Relaxed structures: P21/c La2Si2O7(011) on F-43m GaAs(110)

1 cell of La2Si2O7(011) on 4 of GaAs(110), with [100] along [001]; the film is strained by +4.2% and +1.2% in the plane and −2.1% along its normal. The learned potential PET-MAD placed the film on the substrate, for up to three pairs of terminations. DFT then relaxed up to 6 Å on each side of the interface, with the rest of the substrate held and the rest of the film rigid, and the same atoms of each slab alone.

The interface (48 As, 48 Ga, 24 La, 84 O and 24 Si atoms), relaxed in r2SCAN+rVV10:
228
Lattice="0 5.6497 0 -15.9798 0 0 0 0 57.6" pbc="T T F"
As -11.993 1.229 6.532
As -7.998 1.229 6.532
As -4.003 1.229 6.532
As -0.008 1.229 6.532
Ga -13.99 2.421 7.201
Ga -9.995 2.421 7.201
Ga -6 2.421 7.201
Ga -2.005 2.421 7.201
Ga -11.986 0.015 8.685
Ga -7.991 0.015 8.685
Ga -3.996 0.015 8.685
Ga -0.001 0.015 8.685
As -13.985 4.246 8.785
As -9.99 4.246 8.785
As -5.995 4.246 8.785
As -2 4.246 8.785
As -11.986 1.387 10.751
As -7.991 1.387 10.751
As -3.996 1.387 10.751
As -0.001 1.387 10.751
Ga -13.982 2.811 10.782
Ga -9.988 2.811 10.782
Ga -5.992 2.811 10.782
Ga -1.998 2.811 10.782
Ga -11.985 0 12.764
Ga -7.99 0 12.764
Ga -3.995 0 12.764
Ga 0 0 12.764
As -13.982 4.237 12.764
As -9.987 4.237 12.764
As -5.992 4.237 12.764
As -1.998 4.237 12.764
As -11.985 1.412 14.762
As -7.99 1.412 14.762
As -3.995 1.412 14.762
As 0 1.412 14.762
Ga -13.982 2.825 14.762
Ga -9.987 2.825 14.762
Ga -5.992 2.825 14.762
Ga -1.998 2.825 14.762
Ga -11.985 0 16.759
Ga -7.99 0 16.759
Ga -3.995 0 16.759
Ga 0 0 16.759
As -13.982 4.237 16.759
As -9.987 4.237 16.759
As -5.992 4.237 16.759
As -1.998 4.237 16.759
As -11.985 1.412 18.756
As -7.99 1.412 18.756
As -3.995 1.412 18.756
As 0 1.412 18.756
Ga -13.982 2.825 18.756
Ga -9.987 2.825 18.756
Ga -5.992 2.825 18.756
Ga -1.998 2.825 18.756
Ga -11.985 0 20.754
Ga -7.99 0 20.754
Ga -3.995 0 20.754
Ga 0 0 20.754
As -13.982 4.237 20.754
As -9.987 4.237 20.754
As -5.992 4.237 20.754
As -1.998 4.237 20.754
As -11.985 1.412 22.752
As -7.99 1.412 22.752
As -3.995 1.412 22.752
As 0 1.412 22.752
Ga -13.982 2.825 22.752
Ga -9.987 2.825 22.752
Ga -5.992 2.825 22.752
Ga -1.998 2.825 22.752
As -13.967 4.245 24.734
As -9.974 4.25 24.714
As -5.992 4.234 24.745
As -2.017 4.25 24.711
Ga -15.973 5.626 24.711
Ga -11.978 0.014 24.759
Ga -7.974 0.015 24.797
Ga -4.015 0.023 24.797
As -15.959 1.469 26.661
Ga -9.929 2.816 26.672
Ga -2.024 2.816 26.672
As -11.974 1.458 26.754
Ga -13.954 2.882 26.753
Ga -6.028 2.89 26.779
As -7.957 1.389 26.864
As -4.032 1.425 26.871
Ga -15.964 5.345 28.251
As -9.982 4.227 28.605
Ga -12.019 5.524 28.599
As -1.906 4.074 28.701
Ga -3.953 5.342 28.685
As -14 4.138 28.868
As -6.027 4.053 28.888
Ga -7.947 5.518 28.877
O -11.869 0.719 30.386
O -3.632 0.063 30.671
O -8.287 0.589 30.716
La -3.816 2.585 30.664
La -9.948 2.387 30.907
O -1.778 2.4 31.306
O -11.758 3.768 31.419
La -13.823 2.322 31.615
Si -11.759 5.352 31.722
O -5.462 1.241 31.922
O -8.468 3.832 31.961
O -5.2 4.057 31.982
Si -4.574 5.543 32.018
Si -8.644 5.431 32.13
O -10.275 0.155 32.306
O -15.617 3.772 32.315
Si -0.702 2.54 32.472
O -15.711 1.22 32.567
O -12.963 0.189 32.651
La -6.663 2.7 33.319
O -7.951 0.455 33.417
O -3.852 5.632 33.515
O -13.498 2.834 33.755
O -1.583 2.756 33.824
La -14.765 5.279 34.142
O -11.034 2.935 34.711
O -8.349 3.284 34.917
O -5.808 4.308 34.898
Si -4.704 5.515 34.914
Si -12.631 2.788 35.105
O -5.556 1.253 35.2
Si -1.117 2.685 35.356
O -0.094 1.436 35.688
Si -9.734 2.971 35.678
O -0.342 4.088 35.769
O -13.18 4.144 35.861
La -7.8 5.601 35.875
O -12.924 1.461 36.033
O -2.426 2.39 36.243
O -3.809 5.101 36.195
O -9.602 1.601 36.538
O -9.808 4.213 36.759
La -4.706 2.855 36.955
La -1.76 0.065 37.089
La -14.681 2.785 37.417
La -11.733 5.638 37.552
O -6.628 4.276 37.747
O -6.835 1.238 37.963
O -14.014 0.444 38.26
O -12.63 3.385 38.31
O -3.518 1.382 38.474
La -8.636 2.887 38.634
O -0.119 4.404 38.74
O -0.368 1.366 38.844
Si -6.712 5.52 38.849
O -3.175 4.431 38.87
Si -15.306 0.122 39.173
O -10.872 1.588 39.26
Si -3.812 0.147 39.504
Si -11.7 2.967 39.559
O -10.65 4.214 39.704
O -8.054 5.154 39.674
O -5.399 5.577 39.804
La -1.868 2.826 40.257
O -14.894 0.104 40.742
O -3.035 0.639 40.835
O -8.497 2.228 40.799
O -12.614 2.771 40.891
La -9.667 0.05 41.373
O -6.136 2.951 41.83
O -0.882 4.309 41.928
O -3.48 3.369 41.95
Si -7.723 2.725 42.129
Si -15.809 5.554 42.072
O -0.656 1.283 42.374
Si -12.206 2.751 42.459
O -11.162 1.509 42.789
Si -4.819 3.001 42.781
O -8.362 4.091 42.761
O -11.414 4.118 42.896
La -2.893 5.631 43.001
O -8.017 1.491 43.159
O -14.881 5.131 43.321
O -13.499 2.42 43.37
O -4.694 1.631 43.664
O -4.901 4.243 43.885
La -15.779 2.885 44.081
La -12.832 0.095 44.216
La -9.774 2.815 44.544
La -6.826 0.018 44.679
O -1.721 4.306 44.874
O -1.927 1.268 45.089
O -9.106 0.474 45.387
O -7.722 3.415 45.436
O -14.591 1.412 45.6
La -3.729 2.917 45.761
O -11.191 4.434 45.866
O -11.441 1.396 45.97
O -14.247 4.461 45.996
Si -1.805 5.55 45.976
Si -10.401 0.15 46.301
O -5.967 1.628 46.422
Si -14.903 0.166 46.607
Si -6.799 3.022 46.7
O -5.728 4.257 46.749
O -3.175 5.235 46.746
O -0.508 5.59 46.924
La -12.833 2.795 47.496
O -9.994 0.178 47.867
O -14.22 0.634 47.99
O -3.612 2.398 48.025
O -7.679 2.943 48.066
La -4.808 0.15 48.412
O -1.155 2.918 48.883
O -11.951 4.417 49.044
O -14.49 3.334 49.121
Si -10.945 0.047 49.195
Si -2.754 2.916 49.283
O -11.973 1.295 49.365
Si -7.07 2.965 49.605
O -6.135 1.618 49.691
O -6.416 4.441 49.819
O -3.1 4.447 49.765
Si -15.845 2.921 49.894
La -13.862 5.523 50.008
O -9.93 5.56 50.441
O -2.939 1.821 50.479
O -15.791 1.445 50.605
O -8.18 2.643 50.732
La -7.889 0.361 50.885
O -0.05 4.166 50.957
La -1.703 0.094 51.075

The strained slab of P21/c La2Si2O7(011) alone (24 La, 84 O and 24 Si atoms), relaxed in r2SCAN+rVV10:
132
Lattice="0 5.6497 0 -15.9798 0 0 0 0 33.6" pbc="T T F"
La -3.638 2.463 6.601
O -11.539 4.263 6.748
O -3.281 0.205 6.819
O -11.912 1.398 7.06
O -1.604 2.944 7.096
O -8.527 1.432 7.349
La -13.723 3.021 7.479
O -5.015 4.037 7.739
Si -11.734 5.577 7.693
O -5.347 1.198 7.851
O -8.239 4.287 7.851
Si -4.382 5.525 7.955
La -10.157 2.865 8.07
O -15.556 1.578 8.216
Si -8.664 0.125 8.287
Si -0.62 2.82 8.365
O -15.603 4.111 8.512
O -10.331 0.003 8.621
O -12.984 5.092 8.604
La -6.63 2.741 9.094
O -13.233 2.234 9.521
O -3.805 5.564 9.503
O -7.964 0.617 9.661
O -1.553 2.692 9.703
La -14.717 0.066 10.062
O -11.022 2.933 10.613
O -8.468 3.332 10.657
O -5.818 4.31 10.802
Si -12.642 2.707 10.935
Si -4.71 5.519 10.855
O -5.518 1.278 11.13
Si -1.12 2.732 11.264
O -0.071 1.496 11.615
Si -9.717 2.986 11.605
O -13.292 4.058 11.551
O -0.329 4.101 11.699
La -7.787 5.614 11.805
O -12.911 1.473 11.962
O -3.795 5.113 12.124
O -2.413 2.403 12.173
O -9.588 1.614 12.468
O -9.795 4.225 12.689
La -4.693 2.867 12.884
La -1.746 0.077 13.019
La -14.668 2.797 13.347
La -11.72 0.001 13.482
O -6.615 4.288 13.677
O -6.822 1.251 13.893
O -14.001 0.457 14.19
O -12.617 3.397 14.24
O -3.505 1.394 14.404
La -8.623 2.899 14.564
O -0.106 4.416 14.67
O -0.355 1.378 14.773
O -3.161 4.443 14.8
Si -6.699 5.532 14.779
Si -15.293 0.134 15.103
O -10.859 1.6 15.19
Si -3.799 0.16 15.434
Si -11.687 2.98 15.489
O -10.637 4.226 15.634
O -8.041 5.166 15.604
O -5.386 5.589 15.734
La -1.855 2.838 16.187
O -14.881 0.116 16.671
O -8.484 2.241 16.729
O -3.022 0.651 16.764
O -12.601 2.783 16.821
La -9.653 0.062 17.303
O -6.123 2.963 17.76
O -3.467 3.381 17.88
O -0.869 4.321 17.857
Si -15.796 5.566 18.002
Si -7.709 2.737 18.059
O -0.642 1.295 18.304
Si -12.192 2.764 18.389
O -11.149 1.521 18.719
Si -4.806 3.014 18.71
O -8.349 4.103 18.691
O -11.401 4.13 18.826
La -2.88 5.644 18.931
O -8.003 1.503 19.089
O -13.486 2.433 19.299
O -14.868 5.143 19.251
O -4.681 1.643 19.594
O -4.887 4.255 19.815
La -15.765 2.897 20.011
La -12.819 0.107 20.145
La -9.76 2.827 20.473
La -6.813 0.031 20.608
O -1.707 4.319 20.803
O -1.914 1.28 21.019
O -9.093 0.486 21.317
O -7.709 3.427 21.366
O -14.578 1.424 21.53
La -3.716 2.929 21.691
O -11.178 4.446 21.796
O -11.428 1.408 21.9
O -14.234 4.473 21.926
Si -1.792 5.562 21.905
Si -10.388 0.163 22.231
O -5.954 1.64 22.351
Si -14.89 0.178 22.537
Si -6.786 3.034 22.629
O -5.715 4.27 22.679
O -3.162 5.247 22.676
O -0.494 5.602 22.854
La -12.819 2.808 23.426
O -9.981 0.19 23.797
O -14.207 0.646 23.92
O -3.599 2.411 23.955
O -7.666 2.955 23.996
La -4.795 0.162 24.341
O -1.142 2.93 24.813
O -11.938 4.429 24.973
Si -10.931 0.059 25.125
O -14.476 3.346 25.051
Si -2.741 2.928 25.213
O -11.96 1.307 25.295
Si -7.057 2.977 25.535
O -6.122 1.63 25.621
O -6.403 4.454 25.749
O -3.087 4.46 25.695
Si -15.832 2.933 25.823
La -13.849 5.535 25.938
O -2.925 1.833 26.409
O -9.917 5.572 26.37
O -15.777 1.457 26.535
O -8.167 2.655 26.662
La -7.876 0.373 26.815
O -0.037 4.178 26.887
La -1.69 0.106 27.005
